Relaxed surfaces of MgHg4Te5 (I-4m2)

Miller indices refer to the conventional cell with roughly a = 4.7 Å, c = 33.0 Å. A slab's termination, or an adsorbate's site, needn't be the most stable one. Unless it was free, the lattice is the bulk crystal's, which may come from another functional.

A (1 1 10) slab (16 Hg, 4 Mg and 20 Te atoms), relaxed in r2SCAN+rVV10 with the first 20 atoms held:
40
Lattice="6.5219 0 0 0 22.9847 0 0 0 21.3022" pbc="T T F"
Hg 3.261 2.261 9.479
Te 1.63 4.566 9.486
Hg 3.261 6.872 9.493
Te 1.63 9.179 9.502
Hg 3.261 11.486 9.511
Te 1.63 13.792 9.518
Hg 3.261 16.098 9.525
Te 1.63 18.416 9.545
Mg 3.261 20.671 9.502
Te 1.63 22.927 9.458
Te 4.891 2.253 11.784
Hg 0 4.559 11.792
Te 4.891 6.866 11.8
Hg 0 9.173 11.809
Te 4.891 11.479 11.817
Hg 0 13.785 11.824
Te 4.891 16.103 11.844
Mg 0 18.358 11.8
Te 4.891 20.614 11.757
Hg 0 22.932 11.777
Te 4.65 2.267 7.004
Te 4.648 6.883 7.02
Te 4.65 11.496 7.038
Te 4.65 16.109 7.058
Te 4.633 20.731 7.086
Mg 5.969 0.013 7.809
Hg 5.947 4.575 7.791
Hg 5.949 9.185 7.811
Hg 5.95 13.799 7.825
Hg 5.941 18.42 7.84
Hg 2.689 2.246 13.477
Hg 2.688 6.86 13.491
Hg 2.687 11.47 13.511
Mg 2.708 16.032 13.494
Hg 2.68 20.61 13.462
Te 1.372 18.299 14.217
Te 1.389 22.921 14.244
Te 1.389 4.549 14.264
Te 1.387 9.162 14.282
Te 1.389 13.778 14.298

A (1 1 10) slab with O added as an adsorbate (16 Hg, 4 Mg, 1 O and 20 Te atoms), relaxed in r2SCAN+rVV10 with the first 20 atoms held:
41
Lattice="6.5219 0 0 0 22.9847 0 0 0 21.3022" pbc="T T F"
Te 4.65 2.267 5.754
Te 4.648 6.883 5.77
Te 4.65 11.496 5.788
Te 4.65 16.109 5.808
Te 4.633 20.731 5.836
Hg 5.947 4.575 6.541
Mg 5.969 0.013 6.559
Hg 5.949 9.185 6.561
Hg 5.95 13.799 6.575
Hg 5.941 18.42 6.59
Hg 3.261 2.261 8.229
Te 1.63 4.566 8.236
Hg 3.261 6.872 8.243
Te 1.63 22.927 8.208
Te 1.63 9.179 8.252
Hg 3.261 11.486 8.261
Te 1.63 13.792 8.268
Hg 3.261 16.098 8.275
Te 1.63 18.416 8.295
Mg 3.261 20.671 8.252
Te 4.944 2.254 10.49
Te 4.937 6.828 10.497
Te 4.986 16.095 10.533
Te 4.937 20.642 10.468
Hg 0.081 9.162 10.647
Te 4.93 11.484 10.55
Mg 0.08 18.369 10.639
Hg 0.151 4.545 10.659
Hg 0.233 13.793 10.733
Hg 0.141 22.946 10.656
Hg 2.828 2.237 12.246
Hg 2.813 6.744 12.233
Hg 2.765 11.236 12.227
Hg 2.796 20.688 12.218
Mg 3.082 16.327 12.491
Te 1.441 18.419 13.043
Te 1.477 4.489 13.113
Te 1.427 8.98 13.094
Te 1.487 22.954 13.094
Te 1.365 13.43 13.253
O 2.735 14.737 13.378

A (1 1 10) slab with O added as an adsorbate (16 Hg, 4 Mg, 1 O and 20 Te atoms), relaxed in r2SCAN+rVV10 with the first 20 atoms held:
41
Lattice="6.5219 0 0 0 22.9847 0 0 0 21.3022" pbc="T T F"
Te 4.65 2.267 5.754
Te 4.648 6.883 5.77
Te 4.65 11.496 5.788
Te 4.65 16.109 5.808
Te 4.633 20.731 5.836
Hg 5.947 4.575 6.541
Mg 5.969 0.013 6.559
Hg 5.949 9.185 6.561
Hg 5.95 13.799 6.575
Hg 5.941 18.42 6.59
Hg 3.261 2.261 8.229
Te 1.63 4.566 8.236
Hg 3.261 6.872 8.243
Te 1.63 22.927 8.208
Te 1.63 9.179 8.252
Hg 3.261 11.486 8.261
Te 1.63 13.792 8.268
Hg 3.261 16.098 8.275
Te 1.63 18.416 8.295
Mg 3.261 20.671 8.252
Te 5.432 15.768 9.993
Te 4.946 2.293 10.496
Te 4.954 6.858 10.513
Te 5.062 11.394 10.493
Te 4.933 20.712 10.473
Hg 0.157 -0.001 10.657
Hg 0.159 4.562 10.666
Hg 0.202 9.076 10.711
Hg 0.39 13.464 10.932
Mg 6.397 18.357 10.907
O 4.974 17.09 11.465
Mg 3.271 16.513 12.128
Hg 2.791 20.765 12.239
Hg 2.826 2.353 12.256
Hg 2.844 6.939 12.292
Hg 2.984 11.516 12.322
Te 2.079 14.073 13.006
Te 1.494 0.075 13.097
Te 1.512 4.65 13.108
Te 1.584 9.278 13.131
Te 1.585 18.432 13.079

A (1 1 10) slab with S added as an adsorbate (16 Hg, 4 Mg, 1 S and 20 Te atoms), relaxed in r2SCAN+rVV10 with the first 20 atoms held:
41
Lattice="6.5219 0 0 0 22.9847 0 0 0 21.3022" pbc="T T F"
Te 4.65 2.267 5.754
Te 4.648 6.883 5.77
Te 4.65 11.496 5.788
Te 4.65 16.109 5.808
Te 4.633 20.731 5.836
Hg 5.947 4.575 6.541
Mg 5.969 0.013 6.559
Hg 5.949 9.185 6.561
Hg 5.95 13.799 6.575
Hg 5.941 18.42 6.59
Hg 3.261 2.261 8.229
Te 1.63 4.566 8.236
Hg 3.261 6.872 8.243
Te 1.63 22.927 8.208
Te 1.63 9.179 8.252
Hg 3.261 11.486 8.261
Te 1.63 13.792 8.268
Hg 3.261 16.098 8.275
Te 1.63 18.416 8.295
Mg 3.261 20.671 8.252
Te 4.981 20.676 10.442
Te 4.946 2.275 10.501
Te 4.946 6.891 10.505
Te 4.964 11.507 10.508
Hg 0.178 0.013 10.646
Hg 0.126 4.603 10.648
Te 4.838 16.07 10.601
Mg 6.509 18.336 10.577
Hg 0.133 9.217 10.676
Hg 0.171 13.834 10.724
Hg 2.816 2.294 12.253
Hg 2.817 6.86 12.26
Hg 2.849 11.447 12.274
Mg 2.735 16.067 12.405
Hg 3.101 20.792 12.479
S 0.789 17.542 12.722
Te 1.487 4.563 13.093
Te 1.515 9.152 13.102
Te 1.509 22.956 13.089
Te 1.51 13.705 13.156
Te 2.668 18.485 14.003

A (1 1 10) slab with S added as an adsorbate (16 Hg, 4 Mg, 1 S and 20 Te atoms), relaxed in r2SCAN+rVV10 with the first 20 atoms held:
41
Lattice="6.5219 0 0 0 22.9847 0 0 0 21.3022" pbc="T T F"
Te 4.65 2.267 5.754
Te 4.648 6.883 5.77
Te 4.65 11.496 5.788
Te 4.65 16.109 5.808
Te 4.633 20.731 5.836
Hg 5.947 4.575 6.541
Mg 5.969 0.013 6.559
Hg 5.949 9.185 6.561
Hg 5.95 13.799 6.575
Hg 5.941 18.42 6.59
Hg 3.261 2.261 8.229
Te 1.63 4.566 8.236
Hg 3.261 6.872 8.243
Te 1.63 22.927 8.208
Te 1.63 9.179 8.252
Hg 3.261 11.486 8.261
Te 1.63 13.792 8.268
Hg 3.261 16.098 8.275
Te 1.63 18.416 8.295
Mg 3.261 20.671 8.252
Te 4.939 2.244 10.493
Te 4.933 6.838 10.496
Te 4.957 16.135 10.531
Te 4.924 20.621 10.478
Hg 6.519 9.251 10.623
Te 4.921 11.604 10.579
Mg 0.089 18.37 10.636
Hg 0.144 4.548 10.657
Hg 0.125 22.933 10.651
Hg 0.345 14.009 10.766
Hg 2.748 11.062 12.147
Hg 2.811 2.154 12.236
Hg 2.786 6.682 12.198
Hg 2.779 20.582 12.234
Mg 3.158 16.247 12.615
Te 1.43 18.304 13.05
Te 1.476 4.423 13.104
Te 1.365 8.894 13.068
Te 1.478 22.872 13.087
Te 1.303 13.286 13.281
S 3.39 14.292 13.897

A (1 1 10) slab with S added as an adsorbate (16 Hg, 4 Mg, 1 S and 20 Te atoms), relaxed in r2SCAN+rVV10 with the first 20 atoms held:
41
Lattice="6.5219 0 0 0 22.9847 0 0 0 21.3022" pbc="T T F"
Te 4.65 2.267 5.754
Te 4.648 6.883 5.77
Te 4.65 11.496 5.788
Te 4.65 16.109 5.808
Te 4.633 20.731 5.836
Hg 5.947 4.575 6.541
Mg 5.969 0.013 6.559
Hg 5.949 9.185 6.561
Hg 5.95 13.799 6.575
Hg 5.941 18.42 6.59
Hg 3.261 2.261 8.229
Te 1.63 4.566 8.236
Hg 3.261 6.872 8.243
Te 1.63 22.927 8.208
Te 1.63 9.179 8.252
Hg 3.261 11.486 8.261
Te 1.63 13.792 8.268
Hg 3.261 16.098 8.275
Te 1.63 18.416 8.295
Mg 3.261 20.671 8.252
Te 4.947 2.244 10.493
Te 4.944 6.857 10.513
Te 4.942 11.384 10.528
Hg 6.469 13.741 10.513
Te 4.936 20.633 10.463
Hg 0.126 4.537 10.65
Te 4.802 16.099 10.628
Hg 0.195 9.112 10.675
Mg 0.032 18.329 10.658
Hg 0.146 22.915 10.665
Hg 2.813 2.252 12.244
Hg 2.801 20.605 12.234
Hg 2.816 6.825 12.263
Mg 2.67 15.999 12.412
Hg 3.053 11.325 12.575
S 0.762 14.51 12.859
Te 1.427 18.372 13.039
Te 1.491 4.547 13.092
Te 1.495 9.128 13.136
Te 1.525 22.939 13.08
Te 2.721 13.651 14.07

A (1 1 10) slab with S added as an adsorbate (16 Hg, 4 Mg, 1 S and 20 Te atoms), relaxed in r2SCAN+rVV10 with the first 20 atoms held:
41
Lattice="6.5219 0 0 0 22.9847 0 0 0 21.3022" pbc="T T F"
Te 4.65 2.267 5.754
Te 4.648 6.883 5.77
Te 4.65 11.496 5.788
Te 4.65 16.109 5.808
Te 4.633 20.731 5.836
Hg 5.947 4.575 6.541
Mg 5.969 0.013 6.559
Hg 5.949 9.185 6.561
Hg 5.95 13.799 6.575
Hg 5.941 18.42 6.59
Hg 3.261 2.261 8.229
Te 1.63 4.566 8.236
Hg 3.261 6.872 8.243
Te 1.63 22.927 8.208
Te 1.63 9.179 8.252
Hg 3.261 11.486 8.261
Te 1.63 13.792 8.268
Hg 3.261 16.098 8.275
Te 1.63 18.416 8.295
Mg 3.261 20.671 8.252
Te 4.921 6.911 10.5
Te 4.954 11.502 10.512
Te 4.914 20.553 10.474
Te 4.889 2.144 10.561
Hg 6.491 4.483 10.58
Te 4.943 16.072 10.564
Mg 0.055 18.355 10.599
Hg 0.144 9.193 10.676
Hg 0.169 13.773 10.701
Hg 0.285 22.663 10.71
Hg 2.73 2.768 12.091
Hg 2.768 7.051 12.191
Hg 2.838 11.549 12.263
Mg 2.812 16.005 12.257
Hg 3.014 20.312 12.666
Te 1.389 18.212 13.043
Te 1.307 4.865 13.057
Te 1.475 9.306 13.125
Te 1.253 0.506 13.178
Te 1.49 13.803 13.159
S 3.421 22.545 13.581

A (1 1 10) slab (16 Hg, 4 Mg and 20 Te atoms), relaxed in r2SCAN+rVV10 with the first 20 atoms held:
40
Lattice="6.5219 0 0 0 22.9847 0 0 0 21.3022" pbc="T T F"
Te 4.65 2.267 5.754
Te 4.648 6.883 5.77
Te 4.65 11.496 5.788
Te 4.65 16.109 5.808
Te 4.633 20.731 5.836
Hg 5.947 4.575 6.541
Mg 5.969 0.013 6.559
Hg 5.949 9.185 6.561
Hg 5.95 13.799 6.575
Hg 5.941 18.42 6.59
Hg 3.261 2.261 8.229
Te 1.63 4.566 8.236
Hg 3.261 6.872 8.243
Te 1.63 22.927 8.208
Te 1.63 9.179 8.252
Hg 3.261 11.486 8.261
Te 1.63 13.792 8.268
Hg 3.261 16.098 8.275
Te 1.63 18.416 8.295
Mg 3.261 20.671 8.252
Te 4.949 2.254 10.494
Te 4.946 6.86 10.51
Te 4.961 11.476 10.517
Te 4.931 20.616 10.468
Te 4.935 16.06 10.565
Mg 0.038 18.34 10.637
Hg 0.128 22.93 10.649
Hg 0.143 4.564 10.658
Hg 0.135 9.168 10.677
Hg 0.169 13.767 10.705
Hg 2.813 2.224 12.248
Mg 2.773 16.03 12.236
Hg 2.784 20.584 12.231
Hg 2.811 6.842 12.261
Hg 2.833 11.441 12.273
Te 1.452 18.287 13.015
Te 1.511 4.53 13.091
Te 1.514 9.147 13.107
Te 1.53 13.748 13.134
Te 1.504 22.903 13.072

A (1 1 10) slab (16 Hg, 4 Mg and 20 Te atoms), relaxed in RPBE with the first 20 atoms held:
40
Lattice="6.73 0 0 0 23.7503 0 0 0 21.5709" pbc="T T F"
Te 1.683 23.679 9.535
Hg 3.365 2.325 9.557
Te 1.683 4.713 9.57
Hg 3.365 7.102 9.583
Te 1.683 9.491 9.598
Hg 3.365 11.881 9.613
Te 1.683 14.269 9.626
Hg 3.365 16.657 9.639
Mg 3.365 21.367 9.598
Te 1.683 19.054 9.661
Te 5.048 2.33 11.945
Te 5.048 21.295 11.91
Hg 0 23.692 11.932
Hg 0 4.718 11.958
Te 5.048 7.108 11.973
Hg 0 9.497 11.988
Te 5.048 11.886 12.001
Hg 0 14.274 12.014
Te 5.048 16.67 12.036
Mg 0 18.983 11.973
Te 4.856 2.307 7.05
Te 4.847 7.107 7.061
Te 4.851 11.892 7.093
Te 4.841 16.672 7.124
Te 4.805 21.443 7.149
Hg 6.188 4.71 7.754
Hg 6.194 9.492 7.783
Hg 6.192 14.281 7.811
Hg 6.173 19.065 7.853
Mg 6.183 23.747 7.866
Mg 2.818 16.602 13.705
Hg 2.808 21.285 13.718
Hg 2.827 2.318 13.76
Hg 2.829 7.107 13.788
Hg 2.823 11.889 13.817
Te 1.44 18.907 14.422
Te 1.476 23.677 14.447
Te 1.486 4.707 14.478
Te 1.482 9.492 14.51
Te 1.491 14.292 14.521

A (1 1 10) slab with C added as an adsorbate (1 C, 16 Hg, 4 Mg and 20 Te atoms), relaxed in RPBE with the first 20 atoms held:
41
Lattice="6.73 0 0 0 23.7503 0 0 0 21.5709" pbc="T T F"
Te 4.856 2.307 5.8
Te 4.847 7.107 5.811
Te 4.851 11.892 5.843
Te 4.841 16.672 5.874
Te 4.805 21.443 5.899
Hg 6.188 4.71 6.504
Hg 6.194 9.492 6.533
Hg 6.192 14.281 6.561
Hg 6.173 19.065 6.603
Mg 6.183 23.747 6.616
Hg 3.365 2.325 8.307
Te 1.683 4.713 8.32
Hg 3.365 7.102 8.333
Te 1.683 9.491 8.348
Mg 3.365 21.367 8.348
Te 1.683 23.679 8.285
Hg 3.365 11.881 8.363
Te 1.683 14.269 8.376
Hg 3.365 16.657 8.389
Te 1.683 19.054 8.411
Te 5.082 2.32 10.627
Te 5.068 7.127 10.692
Te 5.059 11.809 10.715
Hg 6.716 23.408 10.702
Hg 0.066 4.738 10.79
Hg 0.009 14.181 10.84
Te 5.063 16.591 10.759
Mg 0.039 18.978 10.794
Te 4.943 21.195 10.803
Hg 0.154 9.463 10.859
Mg 2.545 16.365 11.973
C 1.617 18.345 12.17
Hg 2.973 2.648 12.384
Hg 2.93 7.183 12.541
Hg 2.912 11.889 12.563
Te 1.057 0.64 13.27
Te 1.496 4.858 13.306
Te 1.482 14.201 13.328
Te 1.556 9.518 13.358
Te 2.837 19.242 13.452
Hg 2.176 21.934 13.468

A (1 1 10) slab with C added as an adsorbate (1 C, 16 Hg, 4 Mg and 20 Te atoms), relaxed in RPBE with the first 20 atoms held:
41
Lattice="6.73 0 0 0 23.7503 0 0 0 21.5709" pbc="T T F"
Te 4.856 2.307 5.8
Te 4.847 7.107 5.811
Te 4.851 11.892 5.843
Te 4.841 16.672 5.874
Te 4.805 21.443 5.899
Hg 6.188 4.71 6.504
Hg 6.194 9.492 6.533
Hg 6.192 14.281 6.561
Hg 6.173 19.065 6.603
Mg 6.183 23.747 6.616
Hg 3.365 2.325 8.307
Te 1.683 4.713 8.32
Hg 3.365 7.102 8.333
Te 1.683 9.491 8.348
Mg 3.365 21.367 8.348
Te 1.683 23.679 8.285
Hg 3.365 11.881 8.363
Te 1.683 14.269 8.376
Hg 3.365 16.657 8.389
Te 1.683 19.054 8.411
Te 5.276 21.343 10.482
Te 5.016 7.184 10.705
Te 5.08 12.001 10.712
Te 5.091 2.019 10.795
Hg 0.001 4.604 10.817
Hg 0.052 9.591 10.82
Te 5.089 16.712 10.771
Mg 0.083 19.003 10.782
Hg 0.158 14.353 10.884
Hg 0.555 23.648 11.085
Hg 2.879 7.572 12.449
Hg 3.224 21.097 12.352
Mg 2.915 16.742 12.495
C 3.991 1.758 12.627
Hg 2.94 12.109 12.551
Te 2.625 0.185 13.072
Hg 2.843 3.477 13.064
Te 1.547 19.063 13.24
Te 1.468 9.821 13.341
Te 1.097 5.473 13.405
Te 1.581 14.466 13.377

A (1 1 10) slab with C added as an adsorbate (1 C, 16 Hg, 4 Mg and 20 Te atoms), relaxed in RPBE with the first 20 atoms held:
41
Lattice="6.73 0 0 0 23.7503 0 0 0 21.5709" pbc="T T F"
Te 4.856 2.307 5.8
Te 4.847 7.107 5.811
Te 4.851 11.892 5.843
Te 4.841 16.672 5.874
Te 4.805 21.443 5.899
Hg 6.188 4.71 6.504
Hg 6.194 9.492 6.533
Hg 6.192 14.281 6.561
Hg 6.173 19.065 6.603
Mg 6.183 23.747 6.616
Hg 3.365 2.325 8.307
Te 1.683 4.713 8.32
Hg 3.365 7.102 8.333
Te 1.683 9.491 8.348
Mg 3.365 21.367 8.348
Te 1.683 23.679 8.285
Hg 3.365 11.881 8.363
Te 1.683 14.269 8.376
Hg 3.365 16.657 8.389
Te 1.683 19.054 8.411
Te 5.084 21.287 10.588
Te 5.191 7.076 10.669
Te 5.086 11.954 10.723
Hg 0.081 0.128 10.759
Te 4.867 2.222 10.824
Hg 0.056 9.526 10.775
Te 5.061 16.658 10.758
Mg 0.027 18.979 10.786
Hg 0.198 4.171 10.949
Hg 0.147 14.338 10.866
Hg 3.328 8.122 12.301
Hg 2.955 21.064 12.366
Hg 2.945 12.121 12.543
Mg 2.876 16.629 12.468
Te 1.82 5.139 13.134
Te 1.436 18.839 13.236
Te 1.247 23.17 13.315
Te 1.481 9.764 13.361
Te 1.524 14.379 13.392
Hg 2.459 1.828 13.653
C 2.964 3.834 14.144

A (1 1 10) slab (16 Hg, 4 Mg and 20 Te atoms), relaxed in RPBE with the first 20 atoms held:
40
Lattice="6.73 0 0 0 23.7503 0 0 0 21.5709" pbc="T T F"
Te 4.856 2.307 5.8
Te 4.847 7.107 5.811
Te 4.851 11.892 5.843
Te 4.841 16.672 5.874
Te 4.805 21.443 5.899
Hg 6.188 4.71 6.504
Hg 6.194 9.492 6.533
Hg 6.192 14.281 6.561
Hg 6.173 19.065 6.603
Mg 6.183 23.747 6.616
Hg 3.365 2.325 8.307
Te 1.683 4.713 8.32
Hg 3.365 7.102 8.333
Te 1.683 9.491 8.348
Mg 3.365 21.367 8.348
Te 1.683 23.679 8.285
Hg 3.365 11.881 8.363
Te 1.683 14.269 8.376
Hg 3.365 16.657 8.389
Te 1.683 19.054 8.411
Te 5.065 21.316 10.64
Te 5.089 2.339 10.668
Te 5.093 7.108 10.695
Te 5.106 11.883 10.714
Hg 0.124 4.732 10.829
Te 5.092 16.654 10.759
Mg 0.036 18.993 10.795
Hg 0.1 23.708 10.811
Hg 0.119 9.493 10.865
Hg 0.141 14.256 10.894
Hg 2.937 2.318 12.524
Mg 2.897 16.61 12.467
Hg 2.878 21.281 12.483
Hg 2.945 7.099 12.559
Hg 2.957 11.873 12.574
Te 1.506 18.909 13.215
Te 1.587 4.706 13.305
Te 1.595 9.488 13.334
Te 1.62 14.275 13.348
Te 1.571 23.686 13.277

A (100) slab (16 Hg, 4 Mg and 20 Te atoms), relaxed in RPBE with the first 20 atoms held:
40
Lattice="4.7588 0 0 0 33.5259 0 0 0 21.4582" pbc="T T F"
Hg 2.379 3.295 9.539
Te 0 4.989 9.539
Hg 2.379 10.079 9.539
Te 0 11.774 9.539
Mg 2.379 16.763 9.539
Te 0 18.35 9.539
Hg 2.379 23.447 9.539
Te 0 25.144 9.539
Hg 2.379 30.231 9.539
Te 0 31.938 9.539
Mg 0 0 11.919
Te 2.379 1.587 11.919
Hg 0 6.684 11.919
Te 2.379 8.381 11.919
Hg 0 13.468 11.919
Te 2.379 15.175 11.919
Hg 0 20.057 11.919
Te 2.379 21.752 11.919
Hg 0 26.842 11.919
Te 2.379 28.537 11.919
Te 2.379 1.823 7.018
Te 2.379 8.58 7.029
Te 2.379 15.364 7.048
Te 2.379 21.944 7.025
Te 2.379 28.74 7.032
Hg 0 7.216 7.735
Hg 0 20.588 7.734
Hg 0 27.374 7.744
Mg 0 0.582 7.763
Hg 0 14.022 7.767
Hg 2.379 3.825 13.724
Hg 2.379 10.611 13.714
Mg 2.379 17.345 13.695
Hg 2.379 23.979 13.723
Hg 2.379 30.785 13.691
Te 0 5.181 14.433
Te 0 11.977 14.427
Te 0 18.586 14.44
Te 0 25.343 14.429
Te 0 32.127 14.41

A (100) slab with C added as an adsorbate (1 C, 32 Hg, 8 Mg and 40 Te atoms, net moment 1 μB), relaxed in RPBE with the first 40 atoms held:
81
Lattice="9.5177 0 0 0 33.5259 0 0 0 21.4582" pbc="T T F"
Te 2.379 1.823 5.768
Te 7.138 1.823 5.768
Te 2.379 8.58 5.779
Te 7.138 8.58 5.779
Te 2.379 15.364 5.798
Te 7.138 15.364 5.798
Te 2.379 21.944 5.775
Te 7.138 21.944 5.775
Te 2.379 28.74 5.782
Te 7.138 28.74 5.782
Mg 0 0.582 6.513
Mg 4.759 0.582 6.513
Hg 0 7.216 6.485
Hg 4.759 7.216 6.485
Hg 0 14.022 6.517
Hg 4.759 14.022 6.517
Hg 0 20.588 6.484
Hg 4.759 20.588 6.484
Hg 0 27.374 6.494
Hg 4.759 27.374 6.494
Hg 2.379 3.295 8.289
Hg 7.138 3.295 8.289
Te 0 4.989 8.289
Te 4.759 4.989 8.289
Hg 2.379 10.079 8.289
Hg 7.138 10.079 8.289
Te 0 11.774 8.289
Te 4.759 11.774 8.289
Mg 2.379 16.763 8.289
Mg 7.138 16.763 8.289
Te 0 18.35 8.289
Te 4.759 18.35 8.289
Hg 2.379 23.447 8.289
Hg 7.138 23.447 8.289
Te 0 25.144 8.289
Te 4.759 25.144 8.289
Hg 2.379 30.231 8.289
Hg 7.138 30.231 8.289
Te 0 31.938 8.289
Te 4.759 31.938 8.289
Te 2.378 8.012 10.356
Te 7.138 1.536 10.649
Te 2.377 15.259 10.601
Te 2.381 21.712 10.645
Te 7.139 21.711 10.644
Te 2.38 28.498 10.638
Te 7.138 28.501 10.64
Te 2.379 1.57 10.666
Hg 5.127 6.604 10.723
Hg 9.15 6.605 10.723
Hg 0.039 13.429 10.693
Hg 4.708 13.426 10.694
Te 7.134 15.158 10.675
Te 7.138 8.619 10.821
Hg 0.002 19.955 10.816
Hg 4.759 19.956 10.817
Hg 4.761 26.744 10.789
Hg 9.516 26.744 10.789
Mg 0.012 33.456 10.753
Mg 4.747 33.456 10.753
Hg 2.375 9.866 12.243
Hg 2.379 30.696 12.448
Hg 7.139 30.705 12.448
Hg 7.138 3.702 12.496
Hg 2.379 3.816 12.457
Mg 2.383 17.294 12.495
Mg 7.141 17.304 12.466
Hg 2.38 23.88 12.491
Hg 7.139 23.878 12.49
Te 4.782 5.127 13.202
Te 9.494 5.127 13.203
Te 0.003 32.043 13.21
Te 4.757 32.043 13.21
Te 4.766 18.509 13.302
Te 9.516 18.509 13.302
Te 0 25.249 13.25
Te 4.76 25.249 13.25
C 2.376 11.576 13.442
Te 0.66 12.797 13.554
Te 4.107 12.785 13.554
Hg 7.143 11.968 13.764

A (100) slab with C added as an adsorbate (1 C, 32 Hg, 8 Mg and 40 Te atoms, net moment 2 μB), relaxed in RPBE with the first 40 atoms held:
81
Lattice="9.5177 0 0 0 33.5259 0 0 0 21.4582" pbc="T T F"
Te 2.379 1.823 5.768
Te 7.138 1.823 5.768
Te 2.379 8.58 5.779
Te 7.138 8.58 5.779
Te 2.379 15.364 5.798
Te 7.138 15.364 5.798
Te 2.379 21.944 5.775
Te 7.138 21.944 5.775
Te 2.379 28.74 5.782
Te 7.138 28.74 5.782
Mg 0 0.582 6.513
Mg 4.759 0.582 6.513
Hg 0 7.216 6.485
Hg 4.759 7.216 6.485
Hg 0 14.022 6.517
Hg 4.759 14.022 6.517
Hg 0 20.588 6.484
Hg 4.759 20.588 6.484
Hg 0 27.374 6.494
Hg 4.759 27.374 6.494
Hg 2.379 3.295 8.289
Hg 7.138 3.295 8.289
Te 0 4.989 8.289
Te 4.759 4.989 8.289
Hg 2.379 10.079 8.289
Hg 7.138 10.079 8.289
Te 0 11.774 8.289
Te 4.759 11.774 8.289
Mg 2.379 16.763 8.289
Mg 7.138 16.763 8.289
Te 0 18.35 8.289
Te 4.759 18.35 8.289
Hg 2.379 23.447 8.289
Hg 7.138 23.447 8.289
Te 0 25.144 8.289
Te 4.759 25.144 8.289
Hg 2.379 30.231 8.289
Hg 7.138 30.231 8.289
Te 0 31.938 8.289
Te 4.759 31.938 8.289
Te 2.377 28.498 10.636
Te 7.141 28.498 10.636
Te 2.38 1.551 10.657
Te 7.138 1.551 10.657
Te 2.38 8.349 10.653
Te 7.135 8.349 10.653
Te 2.352 15.185 10.655
Te 7.159 15.184 10.654
Te 2.34 21.683 10.659
Te 7.161 21.683 10.661
Hg 4.757 6.579 10.785
Hg 9.516 6.583 10.784
Hg 4.754 13.398 10.781
Hg 9.514 13.393 10.751
Hg 4.742 19.967 10.819
Hg 0 26.732 10.791
Hg 4.759 26.748 10.792
Mg 0 33.453 10.755
Mg 4.759 33.451 10.755
Hg 9.5 19.855 10.924
Mg 2.128 17.428 12.327
Mg 7.397 17.424 12.327
Hg 2.378 30.696 12.446
Hg 7.141 30.696 12.446
Hg 2.376 3.729 12.504
Hg 7.138 3.729 12.504
Hg 2.374 10.535 12.473
Hg 7.137 10.534 12.473
Hg 2.385 23.864 12.478
Hg 7.143 23.866 12.48
C 0.002 18.195 12.564
Te 4.755 11.91 13.238
Te 9.514 11.91 13.227
Te 4.763 18.364 13.164
Te 4.762 25.241 13.241
Te 0.001 32.042 13.211
Te 4.76 32.036 13.21
Te 4.757 5.088 13.259
Te 9.516 5.092 13.258
Te 0.004 25.242 13.25
Te 0.018 18.677 14.564

A (100) slab with C added as an adsorbate (1 C, 32 Hg, 8 Mg and 40 Te atoms, net moment 2 μB), relaxed in RPBE with the first 40 atoms held:
81
Lattice="9.5177 0 0 0 33.5259 0 0 0 21.4582" pbc="T T F"
Te 2.379 1.823 5.768
Te 7.138 1.823 5.768
Te 2.379 8.58 5.779
Te 7.138 8.58 5.779
Te 2.379 15.364 5.798
Te 7.138 15.364 5.798
Te 2.379 21.944 5.775
Te 7.138 21.944 5.775
Te 2.379 28.74 5.782
Te 7.138 28.74 5.782
Mg 0 0.582 6.513
Mg 4.759 0.582 6.513
Hg 0 7.216 6.485
Hg 4.759 7.216 6.485
Hg 0 14.022 6.517
Hg 4.759 14.022 6.517
Hg 0 20.588 6.484
Hg 4.759 20.588 6.484
Hg 0 27.374 6.494
Hg 4.759 27.374 6.494
Hg 2.379 3.295 8.289
Hg 7.138 3.295 8.289
Te 0 4.989 8.289
Te 4.759 4.989 8.289
Hg 2.379 10.079 8.289
Hg 7.138 10.079 8.289
Te 0 11.774 8.289
Te 4.759 11.774 8.289
Mg 2.379 16.763 8.289
Mg 7.138 16.763 8.289
Te 0 18.35 8.289
Te 4.759 18.35 8.289
Hg 2.379 23.447 8.289
Hg 7.138 23.447 8.289
Te 0 25.144 8.289
Te 4.759 25.144 8.289
Hg 2.379 30.231 8.289
Hg 7.138 30.231 8.289
Te 0 31.938 8.289
Te 4.759 31.938 8.289
Te 2.436 1.575 10.649
Te 7.103 1.569 10.647
Te 2.389 8.347 10.649
Te 7.148 8.348 10.649
Te 2.379 15.134 10.624
Te 7.138 15.134 10.624
Te 2.38 21.701 10.64
Te 7.139 21.7 10.64
Te 2.366 28.449 10.621
Te 7.144 28.459 10.629
Mg 0.013 0.035 10.725
Hg 0.014 6.576 10.784
Hg 4.773 6.571 10.777
Hg -0.001 13.348 10.773
Hg 4.758 13.348 10.774
Hg 0.001 19.932 10.825
Hg 4.76 19.934 10.823
Hg 4.756 26.714 10.779
Hg 9.502 26.673 10.808
Mg 4.767 33.403 10.777
Hg 2.41 3.741 12.499
Hg 7.149 3.736 12.495
Hg 2.378 10.514 12.482
Hg 7.138 10.514 12.482
Mg 2.379 17.224 12.461
Mg 7.138 17.224 12.461
Hg 7.132 23.849 12.495
Hg 2.387 23.85 12.494
C 0.026 32.588 12.59
Hg 2.589 30.284 12.78
Hg 6.98 30.303 12.799
Te 0 11.894 13.249
Te 4.759 11.893 13.248
Te 0.017 5.088 13.254
Te 4.779 5.114 13.268
Te 0 18.452 13.281
Te 4.758 18.454 13.28
Te 0 25.214 13.272
Te 4.76 25.236 13.253
Te 4.772 32.016 13.296
Te 0.023 31.158 14.02
